Relaxed structures: Fm-3m Al(100) on R-3m LaCuO2(01-12)

6 cells of Al(100) on 2 of LaCuO2(01-12), with [001] along [2-1-10]; the film is strained by +1.5% and −3.7% in the plane and +1.5% along its normal. The learned potential PET-MAD placed the film on the substrate, for up to three pairs of terminations. DFT then relaxed up to 6 Å on each side of the interface, with the rest of the substrate held and the rest of the film rigid, and the same atoms of each slab alone.

The interface (Al36Cu12La12O24), relaxed in r2SCAN+rVV10:
84
Lattice="3.8319 0 0 0 12.1079 0 0 0 43.2" pbc="T T F"
O 0.004 4.649 7.157
O 0.004 10.703 7.157
La 1.919 5.849 7.641
La 1.919 11.903 7.641
Cu 0.006 2.964 7.732
Cu 0.006 9.018 7.732
O 0.005 1.242 8.236
O 0.005 7.296 8.236
O 1.921 5.856 9.99
O 1.921 11.91 9.99
La 0 1.182 10.634
La 0 7.236 10.634
Cu 1.92 4.185 10.66
Cu 1.92 10.239 10.66
O 1.917 2.508 11.305
O 1.917 8.562 11.305
O 0 1.064 13.068
O 0 7.118 13.068
La 1.916 2.416 13.726
Cu 0 5.443 13.726
La 1.916 8.47 13.726
Cu 0 11.497 13.726
O 0 3.768 14.383
O 0 9.822 14.383
O 1.916 2.276 16.157
O 1.916 8.33 16.157
Cu 1.916 0.602 16.815
La 0 3.628 16.815
Cu 1.916 6.655 16.815
La 0 9.682 16.815
O 1.916 4.981 17.472
O 1.916 11.034 17.472
O 3.831 3.471 19.247
O 0 9.619 19.273
Cu 3.831 7.924 19.811
La 1.915 4.855 19.854
Cu 3.831 1.84 20.005
La 1.916 10.938 19.987
O 3.831 6.263 20.45
O 3.831 0.174 20.697
O 1.915 4.974 22.221
O 1.915 10.663 22.426
Cu 1.915 3.252 22.712
La 3.831 6.318 22.838
La 3.831 11.986 23.086
O 1.915 1.568 23.393
O 1.915 7.322 23.905
Cu 1.915 9.55 24.158
Al 1.915 2.308 25.074
Al 1.915 7.031 25.676
Al 3.83 4.65 25.833
Al 3.831 9.208 25.848
Al 1.915 11.15 26.036
Al 3.831 0.937 26.259
Al 3.83 6.986 27.678
Al 1.915 4.989 27.794
Al 1.915 8.988 27.867
Al 3.831 3.014 27.952
Al 3.831 10.982 28.022
Al 1.915 0.976 28.093
Al 1.915 6.986 29.841
Al 1.915 3.015 29.925
Al 3.831 5.022 29.915
Al 3.831 8.967 29.929
Al 3.831 0.943 30.019
Al 1.915 11 29.983
Al 1.915 0.95 31.933
Al 3.831 2.968 31.933
Al 1.915 4.986 31.933
Al 3.831 7.004 31.933
Al 1.915 9.022 31.933
Al 3.831 11.04 31.933
Al 0 0.95 33.966
Al 1.916 2.968 33.966
Al 0 4.986 33.966
Al 1.916 7.004 33.966
Al 0 9.022 33.966
Al 1.916 11.04 33.966
Al 1.917 0.95 36.018
Al 0.001 2.968 36.018
Al 1.917 4.986 36.018
Al 0.001 7.004 36.018
Al 1.917 9.022 36.018
Al 0.001 11.04 36.018

The strained slab of Fm-3m Al(100) alone (Al36), relaxed in r2SCAN+rVV10:
36
Lattice="3.8319 0 0 0 12.1079 0 0 0 24" pbc="T T F"
Al 3.831 0.973 7.038
Al 1.915 2.991 7.038
Al 3.831 5.009 7.038
Al 1.915 7.027 7.038
Al 3.831 9.045 7.038
Al 1.915 11.063 7.038
Al 1.915 0.973 9.03
Al 3.831 2.991 9.03
Al 1.915 5.009 9.03
Al 3.831 7.027 9.03
Al 1.915 9.045 9.03
Al 3.831 11.063 9.03
Al 3.831 0.973 11.023
Al 1.915 2.991 11.023
Al 3.831 5.009 11.023
Al 1.915 7.027 11.023
Al 3.831 9.045 11.023
Al 1.915 11.063 11.023
Al 1.914 0.973 13.017
Al 3.83 2.991 13.017
Al 1.914 5.009 13.017
Al 3.83 7.027 13.017
Al 1.914 9.045 13.017
Al 3.83 11.063 13.017
Al 0 0.973 15.05
Al 1.916 2.991 15.05
Al 0 5.009 15.05
Al 1.916 7.027 15.05
Al 0 9.045 15.05
Al 1.916 11.063 15.05
Al 1.916 0.973 17.102
Al 0.001 2.991 17.102
Al 1.916 5.009 17.102
Al 0.001 7.027 17.102
Al 1.916 9.045 17.102
Al 0.001 11.063 17.102
